Relaxed structures from a DFT study of these cases:
- a 2-atom Ti cluster on bare Si(100), with buckled dimers (p(2×2))
- a single Ti adatom on bare Si(100), with buckled dimers (p(2×2))
- a 3-atom Ti cluster on bare Si(100), with buckled dimers (p(2×2))
- a 4-atom Ti cluster on bare Si(100), with buckled dimers (p(2×2))
- a 5-atom Ti cluster on bare Si(100), with buckled dimers (p(2×2))
- a 6-atom Ti cluster on bare Si(100), with buckled dimers (p(2×2))

They can include metastable forms and reference structures, such as a clean host or a free molecule. Learned potentials proposed many of the starting structures, and made any amorphous part.

A slab (H16Si56Ti5, net moment 2 μB), relaxed in rev-vdW-DF2 with the first 32 atoms held:
77
Lattice="10.8715 0 0 0 10.8715 0 0 0 27.7" pbc="T T F"
H 0.814 0.798 2.007
H 6.227 0.815 2
H 1.92 1.904 2.007
H 7.338 1.927 2
H 3.515 3.532 2.007
H 8.969 3.509 2
H 4.622 4.638 2.007
H 10.08 4.621 2
H 6.25 6.233 2.007
H 0.791 6.251 2
H 7.356 7.34 2.007
H 1.903 7.362 2
H 3.533 8.945 2
H 8.951 8.968 2.007
H 4.644 10.056 2
H 10.057 10.074 2.007
Si 0 0 2.928
Si 5.436 0 2.928
Si 2.718 2.718 2.928
Si 8.154 2.718 2.928
Si 0 5.436 2.928
Si 5.436 5.436 2.928
Si 2.718 8.154 2.928
Si 8.154 8.154 2.928
Si 4.077 1.359 4.287
Si 9.513 1.359 4.287
Si 1.359 4.077 4.287
Si 6.795 4.077 4.287
Si 4.077 6.795 4.287
Si 9.513 6.795 4.287
Si 1.359 9.513 4.287
Si 6.795 9.513 4.287
Si 8.164 0.004 5.643
Si 5.449 2.719 5.64
Si 5.428 8.148 5.643
Si 2.713 10.863 5.64
Si 10.835 2.754 5.669
Si 8.174 5.41 5.663
Si 2.686 5.469 5.67
Si 0.031 8.13 5.663
Si 1.335 1.353 6.942
Si 4.087 4.098 6.942
Si 6.864 1.423 7.031
Si 6.801 6.784 6.956
Si 4.01 9.447 7.031
Si 9.527 9.504 6.956
Si 9.526 4.113 7.148
Si 1.327 6.779 7.148
Si 2.69 2.746 8.221
Si 5.487 10.82 8.213
Si 5.438 5.439 8.292
Si 8.249 8.058 8.265
Si 10.869 10.87 8.292
Si 8.124 2.773 8.565
Si 10.817 5.49 8.644
Si 2.663 8.184 8.565
Si 4.017 1.419 9.634
Si 1.448 3.989 9.744
Si 6.944 9.364 9.665
Si 9.536 1.243 9.781
Si 4.193 6.772 9.781
Si 6.747 4.282 9.861
Si 1.154 9.56 9.861
Si 9.393 6.914 9.953
Ti 6.52 0.99 10.387
Ti 4.447 9.788 10.388
Si 2.256 0.416 11.119
Si 0.331 2.289 11.13
Si 5.019 3.18 11.119
Si 3.147 5.106 11.131
Si 5.995 7.59 11.16
Si 8.718 10.313 11.16
Si 7.744 5.85 11.394
Si 10.457 8.565 11.394
Ti 2.555 2.881 11.938
Ti 6.47 9.837 12.119
Ti 4.428 1.008 12.164

A slab (H16Si56Ti5, net moment 4 μB), relaxed in PBEsol with the first 32 atoms held:
77
Lattice="10.8715 0 0 0 10.8715 0 0 0 27.7" pbc="T T F"
H 0.814 0.798 2.007
H 6.227 0.815 2
H 1.92 1.904 2.007
H 7.338 1.927 2
H 3.515 3.532 2.007
H 8.969 3.509 2
H 4.622 4.638 2.007
H 10.08 4.621 2
H 6.25 6.233 2.007
H 0.791 6.251 2
H 7.356 7.34 2.007
H 1.903 7.362 2
H 3.533 8.945 2
H 8.951 8.968 2.007
H 4.644 10.056 2
H 10.057 10.074 2.007
Si 0 0 2.928
Si 5.436 0 2.928
Si 2.718 2.718 2.928
Si 8.154 2.718 2.928
Si 0 5.436 2.928
Si 5.436 5.436 2.928
Si 2.718 8.154 2.928
Si 8.154 8.154 2.928
Si 4.077 1.359 4.287
Si 9.513 1.359 4.287
Si 1.359 4.077 4.287
Si 6.795 4.077 4.287
Si 4.077 6.795 4.287
Si 9.513 6.795 4.287
Si 1.359 9.513 4.287
Si 6.795 9.513 4.287
Si 0.007 2.719 5.617
Si 5.412 2.744 5.642
Si 8.147 5.454 5.63
Si 5.416 8.17 5.635
Si 2.727 10.857 5.632
Si 8.153 10.859 5.642
Si 2.687 5.467 5.664
Si 0.045 8.108 5.656
Si 1.348 1.339 6.932
Si 9.533 9.472 6.932
Si 6.717 1.314 6.979
Si 4.045 4.107 6.981
Si 9.587 4.145 6.963
Si 6.795 6.83 6.954
Si 4.012 9.452 7.038
Si 1.399 6.812 7.15
Si 8.171 2.744 8.153
Si 0.07 10.771 8.236
Si 2.715 2.68 8.266
Si 5.401 5.5 8.293
Si 8.205 8.123 8.287
Si 5.348 10.832 8.379
Si 0.002 5.416 8.507
Si 2.742 8.176 8.608
Si 9.541 1.184 9.585
Si 6.759 4.146 9.616
Si 6.888 9.504 9.66
Si 3.902 1.294 9.751
Si 1.324 3.864 9.779
Si 9.427 6.812 9.81
Si 1.291 9.609 9.84
Si 4.335 6.9 9.913
Ti 6.935 1.419 10.006
Ti 9.234 3.704 10.31
Si 3.444 4.76 10.358
Si 4.985 3.047 10.964
Si 0.422 2.036 11.089
Si 7.632 5.885 11.14
Si 10.534 8.448 11.139
Si 8.889 10.099 11.076
Si 2.27 0.408 11.282
Si 6.094 7.915 11.285
Ti 8.882 1.545 12.008
Ti 6.621 10.582 11.968
Ti 7.191 3.535 12.055

A slab (H16Si56Ti5, net moment 2 μB), relaxed in rev-vdW-DF2 with the first 32 atoms held:
77
Lattice="10.8715 0 0 0 10.8715 0 0 0 27.7" pbc="T T F"
H 0.814 0.798 2.007
H 6.227 0.815 2
H 1.92 1.904 2.007
H 7.338 1.927 2
H 3.515 3.532 2.007
H 8.969 3.509 2
H 4.622 4.638 2.007
H 10.08 4.621 2
H 6.25 6.233 2.007
H 0.791 6.251 2
H 7.356 7.34 2.007
H 1.903 7.362 2
H 3.533 8.945 2
H 8.951 8.968 2.007
H 4.644 10.056 2
H 10.057 10.074 2.007
Si 0 0 2.928
Si 5.436 0 2.928
Si 2.718 2.718 2.928
Si 8.154 2.718 2.928
Si 0 5.436 2.928
Si 5.436 5.436 2.928
Si 2.718 8.154 2.928
Si 8.154 8.154 2.928
Si 4.077 1.359 4.287
Si 9.513 1.359 4.287
Si 1.359 4.077 4.287
Si 6.795 4.077 4.287
Si 4.077 6.795 4.287
Si 9.513 6.795 4.287
Si 1.359 9.513 4.287
Si 6.795 9.513 4.287
Si 0.011 2.717 5.628
Si 8.151 5.452 5.643
Si 5.413 2.743 5.657
Si 2.689 5.465 5.675
Si 0.04 8.111 5.669
Si 5.417 8.171 5.651
Si 2.727 10.853 5.652
Si 8.156 10.86 5.656
Si 1.35 1.343 6.96
Si 6.727 1.319 7.009
Si 4.043 4.102 7.005
Si 9.586 4.136 6.985
Si 6.792 6.824 6.977
Si 9.532 9.476 6.962
Si 4.017 9.449 7.075
Si 1.391 6.805 7.167
Si 8.192 2.735 8.213
Si 2.703 2.687 8.305
Si 5.404 5.495 8.319
Si 8.193 8.131 8.323
Si 0.074 10.771 8.28
Si 5.36 10.841 8.42
Si 10.868 5.413 8.55
Si 2.738 8.158 8.644
Si 9.567 1.167 9.675
Si 6.765 4.169 9.669
Si 6.865 9.488 9.726
Si 3.909 1.319 9.794
Si 1.364 3.895 9.842
Si 4.269 6.8 9.947
Si 9.442 6.837 9.854
Si 1.306 9.605 9.891
Ti 6.938 1.448 10.12
Ti 9.216 3.654 10.429
Si 4.958 3.109 11.022
Si 3.265 4.853 10.956
Si 0.452 2.069 11.175
Si 7.654 5.914 11.208
Si 10.581 8.421 11.239
Si 8.899 10.069 11.179
Si 5.993 7.876 11.319
Si 2.318 0.386 11.369
Ti 8.88 1.533 12.115
Ti 7.159 3.563 12.135
Ti 6.617 10.537 12.073

A slab (H16Si56Ti6, net moment 4 μB), relaxed in r2SCAN+rVV10 with the first 32 atoms held:
78
Lattice="10.8715 0 0 0 10.8715 0 0 0 27.7" pbc="T T F"
H 0.814 0.798 2.007
H 6.227 0.815 2
H 1.92 1.904 2.007
H 7.338 1.927 2
H 3.515 3.532 2.007
H 8.969 3.509 2
H 4.622 4.638 2.007
H 10.08 4.621 2
H 6.25 6.233 2.007
H 0.791 6.251 2
H 7.356 7.34 2.007
H 1.903 7.362 2
H 3.533 8.945 2
H 8.951 8.968 2.007
H 4.644 10.056 2
H 10.057 10.074 2.007
Si 0 0 2.928
Si 5.436 0 2.928
Si 2.718 2.718 2.928
Si 8.154 2.718 2.928
Si 0 5.436 2.928
Si 5.436 5.436 2.928
Si 2.718 8.154 2.928
Si 8.154 8.154 2.928
Si 4.077 1.359 4.287
Si 9.513 1.359 4.287
Si 1.359 4.077 4.287
Si 6.795 4.077 4.287
Si 4.077 6.795 4.287
Si 9.513 6.795 4.287
Si 1.359 9.513 4.287
Si 6.795 9.513 4.287
Si 10.855 2.716 5.633
Si 2.725 5.448 5.633
Si 8.147 5.424 5.633
Si 0.017 8.156 5.633
Si 8.133 0.025 5.654
Si 5.466 2.692 5.654
Si 5.407 8.18 5.654
Si 2.739 10.847 5.654
Si 1.356 1.35 6.924
Si 4.09 4.076 6.923
Si 6.782 6.796 6.923
Si 9.515 9.522 6.924
Si 9.453 4.021 7.015
Si 1.42 6.851 7.015
Si 6.772 1.333 7.111
Si 4.1 9.539 7.111
Si 2.748 2.688 8.211
Si 10.87 5.438 8.189
Si 8.123 8.184 8.212
Si 0 0 8.255
Si 5.436 5.436 8.255
Si 8.136 2.7 8.512
Si 2.736 8.172 8.512
Si 5.436 0 8.577
Si 1.453 3.984 9.63
Si 9.42 6.888 9.628
Si 3.981 1.454 9.718
Si 6.89 9.418 9.718
Si 9.626 1.282 9.765
Si 6.718 4.191 9.764
Si 4.154 6.681 9.765
Si 1.246 9.589 9.765
Ti 9.741 4.305 10.128
Ti 1.131 6.566 10.129
Si 2.311 0.328 11.116
Si 0.428 2.318 11.12
Si 5.107 3.126 11.115
Si 3.118 5.008 11.121
Si 7.754 5.864 11.119
Si 5.765 7.746 11.114
Si 10.443 8.554 11.118
Si 8.561 10.543 11.115
Ti 2.876 2.56 11.874
Ti 7.996 8.312 11.876
Ti 0.917 4.519 12.138
Ti 9.954 6.354 12.137

A slab (H16Si56Ti6, net moment 4 μB), relaxed in r2SCAN+rVV10 with the first 32 atoms held:
78
Lattice="10.8715 0 0 0 10.8715 0 0 0 27.7" pbc="T T F"
H 0.814 0.798 2.007
H 6.227 0.815 2
H 1.92 1.904 2.007
H 7.338 1.927 2
H 3.515 3.532 2.007
H 8.969 3.509 2
H 4.622 4.638 2.007
H 10.08 4.621 2
H 6.25 6.233 2.007
H 0.791 6.251 2
H 7.356 7.34 2.007
H 1.903 7.362 2
H 3.533 8.945 2
H 8.951 8.968 2.007
H 4.644 10.056 2
H 10.057 10.074 2.007
Si 0 0 2.928
Si 5.436 0 2.928
Si 2.718 2.718 2.928
Si 8.154 2.718 2.928
Si 0 5.436 2.928
Si 5.436 5.436 2.928
Si 2.718 8.154 2.928
Si 8.154 8.154 2.928
Si 4.077 1.359 4.287
Si 9.513 1.359 4.287
Si 1.359 4.077 4.287
Si 6.795 4.077 4.287
Si 4.077 6.795 4.287
Si 9.513 6.795 4.287
Si 1.359 9.513 4.287
Si 6.795 9.513 4.287
Si 8.124 0.025 5.65
Si 0.009 2.701 5.619
Si 5.465 2.684 5.65
Si 8.133 5.45 5.619
Si 2.721 5.446 5.655
Si 0.015 8.153 5.656
Si 5.405 8.186 5.662
Si 2.746 10.845 5.663
Si 1.379 1.36 6.95
Si 9.441 4.01 6.938
Si 4.096 4.059 6.937
Si 6.792 6.819 6.95
Si 9.498 9.528 6.938
Si 6.745 1.305 7.108
Si 1.411 6.843 7.067
Si 4.1 9.539 7.13
Si 10.814 5.378 8.175
Si 5.418 5.458 8.24
Si 0.022 10.854 8.241
Si 2.801 2.66 8.274
Si 8.095 8.237 8.274
Si 8.143 2.708 8.415
Si 2.752 8.188 8.573
Si 5.428 10.864 8.633
Si 9.712 1.391 9.693
Si 1.526 3.967 9.698
Si 6.825 4.276 9.693
Si 9.402 6.961 9.698
Si 4.254 6.746 9.82
Si 1.31 9.69 9.82
Si 3.989 1.448 9.872
Si 6.884 9.425 9.871
Ti 1.023 6.459 10.153
Ti 9.837 4.399 10.413
Si 0.581 2.224 11.141
Si 5.187 3.149 11.117
Si 7.659 6.015 11.141
Si 8.584 10.624 11.118
Ti 7.719 2.284 11.211
Si 3.376 4.979 11.189
Si 10.413 8.812 11.189
Si 2.3 0.424 11.333
Si 5.86 7.735 11.332
Ti 1.14 4.526 12.146
Ti 9.961 6.576 12.146
Ti 1.713 7.154 12.458

A slab (H16Si56Ti6, net moment 2 μB), relaxed in r2SCAN+rVV10 with the first 32 atoms held:
78
Lattice="10.8715 0 0 0 10.8715 0 0 0 27.7" pbc="T T F"
H 0.814 0.798 2.007
H 6.227 0.815 2
H 1.92 1.904 2.007
H 7.338 1.927 2
H 3.515 3.532 2.007
H 8.969 3.509 2
H 4.622 4.638 2.007
H 10.08 4.621 2
H 6.25 6.233 2.007
H 0.791 6.251 2
H 7.356 7.34 2.007
H 1.903 7.362 2
H 3.533 8.945 2
H 8.951 8.968 2.007
H 4.644 10.056 2
H 10.057 10.074 2.007
Si 0 0 2.928
Si 5.436 0 2.928
Si 2.718 2.718 2.928
Si 8.154 2.718 2.928
Si 0 5.436 2.928
Si 5.436 5.436 2.928
Si 2.718 8.154 2.928
Si 8.154 8.154 2.928
Si 4.077 1.359 4.287
Si 9.513 1.359 4.287
Si 1.359 4.077 4.287
Si 6.795 4.077 4.287
Si 4.077 6.795 4.287
Si 9.513 6.795 4.287
Si 1.359 9.513 4.287
Si 6.795 9.513 4.287
Si 2.752 5.381 5.623
Si 8.134 5.446 5.628
Si 5.46 8.145 5.647
Si 10.831 8.21 5.631
Si 2.727 0.007 5.658
Si 8.166 0.019 5.661
Si 0.009 2.687 5.663
Si 5.443 2.69 5.661
Si 1.395 6.833 6.838
Si 1.354 1.326 7.035
Si 4.065 4.013 7.018
Si 9.415 4.009 6.963
Si 6.843 6.822 7.01
Si 4.171 9.576 7.002
Si 9.527 9.583 7.044
Si 6.792 1.339 7.064
Si 10.723 5.555 8.06
Si 2.783 8.159 8.192
Si 5.489 5.372 8.26
Si 2.686 2.667 8.394
Si 8.169 8.246 8.366
Si 10.855 0.062 8.453
Si 8.022 2.751 8.507
Si 5.557 10.8 8.504
Si 4.115 6.662 9.573
Si 1.294 4.08 9.674
Ti 1.361 6.686 9.659
Si 1.425 9.376 9.749
Si 4.105 1.232 9.766
Si 9.503 1.494 9.803
Si 9.542 6.988 9.782
Si 6.678 4.224 9.905
Ti 9.524 4.374 9.913
Si 6.88 9.417 9.921
Ti 0.186 0.092 11.246
Ti 2.61 2.429 11.243
Si 4.941 3.182 11.221
Si 2.986 5.117 11.194
Si 7.802 5.976 11.184
Si 5.746 7.678 11.202
Si 8.634 10.518 11.16
Si 0.038 2.8 11.35
Si 2.833 10.581 11.259
Si 0.032 8.261 11.38
Ti 3.017 7.767 11.556
Ti 0.371 5.564 11.768

A slab (H16Si56Ti6, net moment 2 μB), relaxed in r2SCAN+rVV10 with the first 32 atoms held:
78
Lattice="10.8715 0 0 0 10.8715 0 0 0 27.7" pbc="T T F"
H 0.814 0.798 2.007
H 6.227 0.815 2
H 1.92 1.904 2.007
H 7.338 1.927 2
H 3.515 3.532 2.007
H 8.969 3.509 2
H 4.622 4.638 2.007
H 10.08 4.621 2
H 6.25 6.233 2.007
H 0.791 6.251 2
H 7.356 7.34 2.007
H 1.903 7.362 2
H 3.533 8.945 2
H 8.951 8.968 2.007
H 4.644 10.056 2
H 10.057 10.074 2.007
Si 0 0 2.928
Si 5.436 0 2.928
Si 2.718 2.718 2.928
Si 8.154 2.718 2.928
Si 0 5.436 2.928
Si 5.436 5.436 2.928
Si 2.718 8.154 2.928
Si 8.154 8.154 2.928
Si 4.077 1.359 4.287
Si 9.513 1.359 4.287
Si 1.359 4.077 4.287
Si 6.795 4.077 4.287
Si 4.077 6.795 4.287
Si 9.513 6.795 4.287
Si 1.359 9.513 4.287
Si 6.795 9.513 4.287
Si 10.857 2.714 5.631
Si 2.726 5.446 5.631
Si 8.146 5.426 5.631
Si 0.015 8.158 5.63
Si 8.133 0.025 5.653
Si 5.465 2.693 5.653
Si 5.407 8.179 5.653
Si 2.739 10.847 5.653
Si 1.357 1.353 6.928
Si 4.088 4.075 6.927
Si 6.785 6.797 6.927
Si 9.515 9.52 6.927
Si 9.446 4.014 7.006
Si 1.426 6.858 7.006
Si 6.763 1.324 7.113
Si 4.109 9.548 7.113
Si 2.74 2.696 8.217
Si 0 5.436 8.165
Si 8.132 8.176 8.217
Si 0 0 8.254
Si 5.436 5.436 8.253
Si 8.127 2.691 8.503
Si 2.745 8.181 8.503
Si 5.436 0 8.593
Si 1.417 4.02 9.606
Si 9.455 6.853 9.605
Si 9.613 1.261 9.774
Si 3.967 1.469 9.756
Si 6.697 4.178 9.773
Si 4.175 6.694 9.773
Si 6.905 9.403 9.756
Si 1.259 9.611 9.774
Ti 9.694 4.258 10.107
Ti 1.178 6.614 10.107
Si 2.283 0.382 11.118
Si 0.42 2.332 11.082
Si 5.054 3.154 11.117
Si 3.104 5.017 11.083
Si 7.768 5.855 11.083
Si 5.818 7.718 11.117
Si 10.452 8.54 11.082
Si 8.589 10.491 11.118
Ti 2.835 2.602 11.99
Ti 8.037 8.27 11.99
Ti 0.911 4.525 12.136
Ti 9.961 6.346 12.136

A slab (H16Si56Ti6, net moment 4 μB), relaxed in r2SCAN+rVV10 with the first 32 atoms held:
78
Lattice="10.8715 0 0 0 10.8715 0 0 0 27.7" pbc="T T F"
H 0.814 0.798 2.007
H 6.227 0.815 2
H 1.92 1.904 2.007
H 7.338 1.927 2
H 3.515 3.532 2.007
H 8.969 3.509 2
H 4.622 4.638 2.007
H 10.08 4.621 2
H 6.25 6.233 2.007
H 0.791 6.251 2
H 7.356 7.34 2.007
H 1.903 7.362 2
H 3.533 8.945 2
H 8.951 8.968 2.007
H 4.644 10.056 2
H 10.057 10.074 2.007
Si 0 0 2.928
Si 5.436 0 2.928
Si 2.718 2.718 2.928
Si 8.154 2.718 2.928
Si 0 5.436 2.928
Si 5.436 5.436 2.928
Si 2.718 8.154 2.928
Si 8.154 8.154 2.928
Si 4.077 1.359 4.287
Si 9.513 1.359 4.287
Si 1.359 4.077 4.287
Si 6.795 4.077 4.287
Si 4.077 6.795 4.287
Si 9.513 6.795 4.287
Si 1.359 9.513 4.287
Si 6.795 9.513 4.287
Si 8.126 0.024 5.647
Si 0.008 2.7 5.619
Si 5.464 2.686 5.646
Si 8.131 5.449 5.619
Si 2.72 5.447 5.651
Si 0.015 8.152 5.651
Si 5.407 8.186 5.659
Si 2.745 10.847 5.659
Si 9.44 4.009 6.939
Si 4.097 4.063 6.935
Si 9.503 9.529 6.935
Si 1.383 1.362 6.952
Si 6.794 6.822 6.952
Si 6.746 1.306 7.102
Si 1.408 6.84 7.064
Si 4.101 9.541 7.127
Si 10.811 5.376 8.179
Si 5.417 5.461 8.241
Si 0.025 10.854 8.241
Si 2.792 2.678 8.272
Si 8.114 8.228 8.272
Si 8.138 2.702 8.42
Si 2.755 8.19 8.563
Si 5.432 10.868 8.627
Si 9.707 1.369 9.706
Si 1.493 3.988 9.681
Si 6.804 4.271 9.705
Si 9.423 6.928 9.68
Si 4.257 6.757 9.821
Si 1.321 9.693 9.822
Si 3.991 1.468 9.866
Si 6.904 9.428 9.866
Ti 1.07 6.506 10.135
Ti 9.82 4.384 10.415
Si 0.573 2.236 11.128
Ti 7.618 2.183 11.124
Si 5.147 3.176 11.135
Si 7.672 6.008 11.128
Si 8.611 10.584 11.135
Si 3.343 5.012 11.196
Si 10.447 8.779 11.195
Si 2.305 0.445 11.316
Si 5.882 7.74 11.315
Ti 1.113 4.541 12.136
Ti 9.977 6.548 12.136
Ti 1.72 7.157 12.445

A slab (H16Si56Ti6, net moment 2 μB), relaxed in r2SCAN+rVV10 with the first 32 atoms held:
78
Lattice="10.8715 0 0 0 10.8715 0 0 0 27.7" pbc="T T F"
H 0.814 0.798 2.007
H 6.227 0.815 2
H 1.92 1.904 2.007
H 7.338 1.927 2
H 3.515 3.532 2.007
H 8.969 3.509 2
H 4.622 4.638 2.007
H 10.08 4.621 2
H 6.25 6.233 2.007
H 0.791 6.251 2
H 7.356 7.34 2.007
H 1.903 7.362 2
H 3.533 8.945 2
H 8.951 8.968 2.007
H 4.644 10.056 2
H 10.057 10.074 2.007
Si 0 0 2.928
Si 5.436 0 2.928
Si 2.718 2.718 2.928
Si 8.154 2.718 2.928
Si 0 5.436 2.928
Si 5.436 5.436 2.928
Si 2.718 8.154 2.928
Si 8.154 8.154 2.928
Si 4.077 1.359 4.287
Si 9.513 1.359 4.287
Si 1.359 4.077 4.287
Si 6.795 4.077 4.287
Si 4.077 6.795 4.287
Si 9.513 6.795 4.287
Si 1.359 9.513 4.287
Si 6.795 9.513 4.287
Si 2.659 0.067 5.646
Si 5.434 2.725 5.65
Si 2.714 5.413 5.639
Si 0.016 8.147 5.635
Si 5.449 8.116 5.606
Si 8.212 10.862 5.641
Si 10.827 2.764 5.681
Si 8.149 5.426 5.66
Si 4.045 9.488 6.842
Si 6.93 1.45 6.963
Si 4.081 4.091 7.021
Si 1.288 6.707 6.99
Si 6.744 6.737 7.004
Si 9.584 9.516 7.015
Si 1.302 1.413 7.069
Si 9.481 4.115 7.114
Si 5.588 10.799 8.046
Si 2.732 8.036 8.188
Si 8.192 8.093 8.218
Si 2.692 2.797 8.413
Si 5.434 5.363 8.441
Si 10.837 0.027 8.496
Si 8.085 2.821 8.537
Si 10.812 5.495 8.535
Si 4.287 1.289 9.408
Si 2.146 0.001 9.565
Ti 4.145 9.434 9.644
Si 6.902 9.475 9.557
Si 4.061 6.778 9.71
Si 9.466 1.476 9.878
Si 9.294 6.857 9.857
Si 6.659 4.083 9.981
Si 1.353 4.203 9.958
Ti 1.475 8.453 10.48
Si 5.959 7.775 11.021
Si 9.884 8.861 11.058
Ti 0.336 0.127 11.176
Ti 2.637 1.977 11.216
Si 5.24 2.499 11.186
Si 2.472 5.913 11.248
Si 8.204 10.638 11.208
Si 0.103 2.71 11.308
Si 7.632 5.912 11.316
Ti 5.429 10.766 11.547
Si 2.771 10.299 11.908
Ti 3.7 7.943 12.027

A slab (H16Si56Ti6, net moment 2.1 μB), relaxed in PBEsol with the first 32 atoms held:
78
Lattice="10.8715 0 0 0 10.8715 0 0 0 27.7" pbc="T T F"
H 0.814 0.798 2.007
H 6.227 0.815 2
H 1.92 1.904 2.007
H 7.338 1.927 2
H 3.515 3.532 2.007
H 8.969 3.509 2
H 4.622 4.638 2.007
H 10.08 4.621 2
H 6.25 6.233 2.007
H 0.791 6.251 2
H 7.356 7.34 2.007
H 1.903 7.362 2
H 3.533 8.945 2
H 8.951 8.968 2.007
H 4.644 10.056 2
H 10.057 10.074 2.007
Si 0 0 2.928
Si 5.436 0 2.928
Si 2.718 2.718 2.928
Si 8.154 2.718 2.928
Si 0 5.436 2.928
Si 5.436 5.436 2.928
Si 2.718 8.154 2.928
Si 8.154 8.154 2.928
Si 4.077 1.359 4.287
Si 9.513 1.359 4.287
Si 1.359 4.077 4.287
Si 6.795 4.077 4.287
Si 4.077 6.795 4.287
Si 9.513 6.795 4.287
Si 1.359 9.513 4.287
Si 6.795 9.513 4.287
Si 8.13 0.025 5.646
Si 5.466 2.689 5.645
Si 10.854 2.72 5.629
Si 2.722 5.448 5.629
Si 8.15 5.424 5.629
Si 0.018 8.152 5.629
Si 5.406 8.183 5.645
Si 2.742 10.847 5.646
Si 1.359 1.353 6.916
Si 4.089 4.073 6.916
Si 6.783 6.799 6.916
Si 9.513 9.519 6.916
Si 9.43 3.999 7.007
Si 1.442 6.873 7.007
Si 6.758 1.319 7.102
Si 4.113 9.553 7.101
Si 0 5.436 8.102
Si 0 0 8.226
Si 2.761 2.676 8.206
Si 5.436 5.436 8.227
Si 8.111 8.196 8.206
Si 8.114 2.678 8.493
Si 2.758 8.194 8.493
Si 5.436 0 8.594
Si 1.436 4 9.581
Si 9.435 6.872 9.581
Si 9.614 1.269 9.728
Si 3.983 1.453 9.731
Si 6.705 4.178 9.728
Si 4.167 6.694 9.728
Si 6.889 9.419 9.731
Si 1.258 9.604 9.728
Ti 9.722 4.285 10.014
Ti 1.15 6.587 10.014
Si 2.214 0.378 11.092
Si 0.372 2.351 11.056
Si 5.058 3.221 11.092
Si 3.085 5.066 11.056
Si 7.787 5.806 11.056
Si 5.814 7.651 11.092
Si 10.5 8.521 11.056
Si 8.658 10.494 11.092
Ti 2.81 2.628 11.696
Ti 8.062 8.244 11.696
Ti 0.86 4.577 12.037
Ti 10.012 6.295 12.037

A slab (H16Si56Ti6, net moment 2 μB), relaxed in rev-vdW-DF2 with the first 32 atoms held:
78
Lattice="10.8715 0 0 0 10.8715 0 0 0 27.7" pbc="T T F"
H 0.814 0.798 2.007
H 6.227 0.815 2
H 1.92 1.904 2.007
H 7.338 1.927 2
H 3.515 3.532 2.007
H 8.969 3.509 2
H 4.622 4.638 2.007
H 10.08 4.621 2
H 6.25 6.233 2.007
H 0.791 6.251 2
H 7.356 7.34 2.007
H 1.903 7.362 2
H 3.533 8.945 2
H 8.951 8.968 2.007
H 4.644 10.056 2
H 10.057 10.074 2.007
Si 0 0 2.928
Si 5.436 0 2.928
Si 2.718 2.718 2.928
Si 8.154 2.718 2.928
Si 0 5.436 2.928
Si 5.436 5.436 2.928
Si 2.718 8.154 2.928
Si 8.154 8.154 2.928
Si 4.077 1.359 4.287
Si 9.513 1.359 4.287
Si 1.359 4.077 4.287
Si 6.795 4.077 4.287
Si 4.077 6.795 4.287
Si 9.513 6.795 4.287
Si 1.359 9.513 4.287
Si 6.795 9.513 4.287
Si 10.858 2.716 5.643
Si 2.724 5.446 5.643
Si 8.148 5.426 5.643
Si 0.014 8.156 5.643
Si 8.133 0.024 5.66
Si 5.464 2.693 5.66
Si 5.408 8.179 5.66
Si 2.739 10.848 5.66
Si 1.358 1.351 6.948
Si 4.088 4.075 6.948
Si 6.783 6.797 6.948
Si 9.514 9.521 6.948
Si 9.442 4.01 7.029
Si 1.43 6.862 7.029
Si 6.764 1.325 7.123
Si 4.108 9.547 7.123
Si 0 5.436 8.177
Si 8.113 8.195 8.25
Si 0 0 8.277
Si 2.759 2.677 8.25
Si 5.436 5.436 8.277
Si 8.125 2.689 8.531
Si 2.747 8.183 8.531
Si 5.436 0 8.614
Si 1.451 3.985 9.665
Si 9.42 6.887 9.665
Si 9.605 1.263 9.791
Si 3.987 1.449 9.782
Si 6.699 4.168 9.79
Si 4.173 6.704 9.79
Si 6.885 9.423 9.782
Si 1.267 9.609 9.791
Ti 9.718 4.283 10.095
Ti 1.153 6.59 10.095
Si 0.365 2.351 11.14
Si 3.086 5.072 11.137
Si 7.786 5.8 11.137
Si 10.507 8.521 11.14
Si 2.298 0.328 11.192
Si 5.109 3.138 11.193
Si 5.763 7.734 11.193
Si 8.574 10.544 11.192
Ti 2.816 2.621 11.836
Ti 8.055 8.251 11.835
Ti 0.868 4.569 12.162
Ti 10.004 6.303 12.162
